Relaxed surfaces of CdS (F-43m)

Miller indices refer to the conventional cell with roughly a = 5.8 Å. A slab's termination, or an adsorbate's site, needn't be the most stable one. Unless it was free, the lattice is the bulk crystal's, which may come from another functional.

A (110) slab (5 Cd and 5 S atoms), relaxed in r2SCAN:
10
Lattice="4.1564 0 0 0 5.8781 0 0 0 22.6929" pbc="T T F"
S 2.078 1.478 7.051
Cd 0 0.297 7.635
Cd 2.078 2.82 9.188
S 0 4.299 9.283
S 2.078 1.403 11.346
Cd 0 5.787 11.346
S 0 4.299 13.41
Cd 2.078 2.82 13.505
Cd 0 0.297 15.058
S 2.078 1.478 15.641

A (110) slab with H added as an adsorbate (10 Cd, 1 H and 10 S atoms, net moment 0.8 μB), relaxed in r2SCAN with the first 12 atoms held:
21
Lattice="4.1564 5.8781 0 -4.1564 5.8781 0 0 0 22.6929" pbc="T T F"
S -2.078 7.356 5.801
S 2.078 7.356 5.801
Cd 0 0.297 6.385
Cd 0 6.175 6.385
Cd -2.078 8.698 7.938
Cd 2.078 8.698 7.938
S 0 4.299 8.033
S 0 10.177 8.033
Cd 0 5.787 10.096
S -2.078 7.281 10.096
S 2.078 7.281 10.096
Cd 0 11.665 10.096
Cd -2.034 8.829 12.093
S -0.024 4.297 12.175
S 0.025 10.253 12.22
Cd 2.045 8.665 12.269
Cd 0.16 6.156 13.789
S -2.19 7.105 14.087
Cd 3.786 5.585 14.519
S 2.045 7.47 14.495
H -1.953 7.952 15.107

A (110) slab with H added as an adsorbate (10 Cd, 1 H and 10 S atoms, net moment 1 μB), relaxed in r2SCAN with the first 12 atoms held:
21
Lattice="4.1564 5.8781 0 -4.1564 5.8781 0 0 0 22.6929" pbc="T T F"
S -2.078 7.356 5.801
S 2.078 7.356 5.801
Cd 0 0.297 6.385
Cd 0 6.175 6.385
Cd -2.078 8.698 7.938
Cd 2.078 8.698 7.938
S 0 4.299 8.033
S 0 10.177 8.033
Cd 0 5.787 10.096
S -2.078 7.281 10.096
S 2.078 7.281 10.096
Cd 0 11.665 10.096
S 0.001 10.085 12.132
Cd -1.842 8.375 12.384
Cd 1.843 8.374 12.385
S 0 3.471 12.954
Cd 0.001 5.94 13.267
Cd -0.002 0.121 13.904
H -0.001 3.042 14.233
S -1.954 6.934 14.452
S 1.953 6.937 14.455

A (110) slab with H added as an adsorbate (10 Cd, 1 H and 10 S atoms, net moment 1 μB), relaxed in r2SCAN with the first 12 atoms held:
21
Lattice="4.1564 5.8781 0 -4.1564 5.8781 0 0 0 22.6929" pbc="T T F"
S -2.078 7.356 5.801
S 2.078 7.356 5.801
Cd 0 0.297 6.385
Cd 0 6.175 6.385
Cd -2.078 8.698 7.938
Cd 2.078 8.698 7.938
S 0 4.299 8.033
S 0 10.177 8.033
Cd 0 5.787 10.096
S -2.078 7.281 10.096
S 2.078 7.281 10.096
Cd 0 11.665 10.096
S 0.01 4.329 12.185
Cd -2.076 8.723 12.207
S 0.016 10.176 12.152
Cd 2.103 8.699 12.255
Cd 0.084 6.211 13.828
Cd 0.048 0.12 14.042
S -1.981 7.441 14.405
S 2.182 7.352 14.384
H -2.822 5.272 15.133

A (110) slab with H added as an adsorbate (10 Cd, 1 H and 10 S atoms, net moment 1 μB), relaxed in r2SCAN with the first 12 atoms held:
21
Lattice="4.1564 5.8781 0 -4.1564 5.8781 0 0 0 22.6929" pbc="T T F"
S -2.078 7.356 5.801
S 2.078 7.356 5.801
Cd 0 0.297 6.385
Cd 0 6.175 6.385
Cd -2.078 8.698 7.938
Cd 2.078 8.698 7.938
S 0 4.299 8.033
S 0 10.177 8.033
Cd 0 5.787 10.096
S -2.078 7.281 10.096
S 2.078 7.281 10.096
Cd 0 11.665 10.096
H -0.362 1.532 12.237
S 0.078 4.377 12.2
S 0.088 10.112 12.164
Cd -1.962 2.807 12.306
Cd -2.044 8.686 12.276
Cd 0.078 0.282 13.78
Cd 0.048 6.219 13.874
S -2.03 7.377 14.448
S 2.143 7.337 14.508

A (110) slab with H added as an adsorbate (10 Cd, 1 H and 10 S atoms, net moment 0.1 μB), relaxed in r2SCAN with the first 12 atoms held:
21
Lattice="4.1564 5.8781 0 -4.1564 5.8781 0 0 0 22.6929" pbc="T T F"
S -2.078 7.356 5.801
S 2.078 7.356 5.801
Cd 0 0.297 6.385
Cd 0 6.175 6.385
Cd -2.078 8.698 7.938
Cd 2.078 8.698 7.938
S 0 4.299 8.033
S 0 10.177 8.033
Cd 0 5.787 10.096
S -2.078 7.281 10.096
S 2.078 7.281 10.096
Cd 0 11.665 10.096
S -0.078 10.176 12.194
Cd 1.926 8.541 12.298
Cd -2.122 8.606 12.302
S -0.437 4.634 12.385
H -1.578 5.383 12.388
Cd -0.022 0.265 13.863
Cd 0.001 6.292 14.423
S -2.18 7.432 14.538
S 2.145 7.447 14.549

A (110) slab with H added as an adsorbate (10 Cd, 1 H and 10 S atoms, net moment 0.8 μB), relaxed in r2SCAN with the first 12 atoms held:
21
Lattice="4.1564 5.8781 0 -4.1564 5.8781 0 0 0 22.6929" pbc="T T F"
S -2.078 7.356 5.801
S 2.078 7.356 5.801
Cd 0 0.297 6.385
Cd 0 6.175 6.385
Cd -2.078 8.698 7.938
Cd 2.078 8.698 7.938
S 0 4.299 8.033
S 0 10.177 8.033
Cd 0 5.787 10.096
S -2.078 7.281 10.096
S 2.078 7.281 10.096
Cd 0 11.665 10.096
S -0.127 10.158 12.189
Cd 1.898 2.772 12.324
Cd 1.895 8.571 12.276
S -0.518 4.697 12.376
H -1.654 5.464 12.361
Cd 0.008 0.254 13.838
Cd -0.012 6.399 14.325
S 2.161 7.442 14.509
S -2.197 7.44 14.607

A (110) slab (10 Cd and 10 S atoms), relaxed in r2SCAN with the first 12 atoms held:
20
Lattice="4.1564 5.8781 0 -4.1564 5.8781 0 0 0 22.6929" pbc="T T F"
S -2.078 7.356 5.801
S 2.078 7.356 5.801
Cd 0 0.297 6.385
Cd 0 6.175 6.385
Cd -2.078 8.698 7.938
Cd 2.078 8.698 7.938
S 0 4.299 8.033
S 0 10.177 8.033
Cd 0 5.787 10.096
S -2.078 7.281 10.096
S 2.078 7.281 10.096
Cd 0 11.665 10.096
S -0.017 4.299 12.162
S -0.019 10.175 12.162
Cd -2.1 8.694 12.255
Cd 2.061 8.696 12.255
Cd -0.037 0.284 13.814
Cd -0.03 6.174 13.81
S -2.111 7.347 14.389
S 2.05 7.353 14.394

A (100) slab with Cd2 beyond the crystal's formula (10 Cd and 8 S atoms), relaxed in r2SCAN+rVV10:
18
Lattice="5.8511 0 0 0 5.8511 0 0 0 29.0077" pbc="T T F"
S 1.316 1.386 8.566
Cd 5.416 5.494 8.909
Cd 2.869 0.063 10.058
Cd 5.846 2.939 10.054
S 4.35 1.556 11.574
S 1.473 4.423 11.574
Cd 5.849 0.077 12.992
Cd 2.925 3.003 13.089
S 1.463 1.505 14.504
S 4.388 4.498 14.504
Cd 0 3.003 15.919
Cd 2.927 0.077 16.016
S 4.427 1.556 17.433
S 1.452 4.423 17.434
Cd 0.057 0.063 18.95
Cd 2.931 2.939 18.954
Cd 3.361 5.494 20.098
S 1.609 1.386 20.442
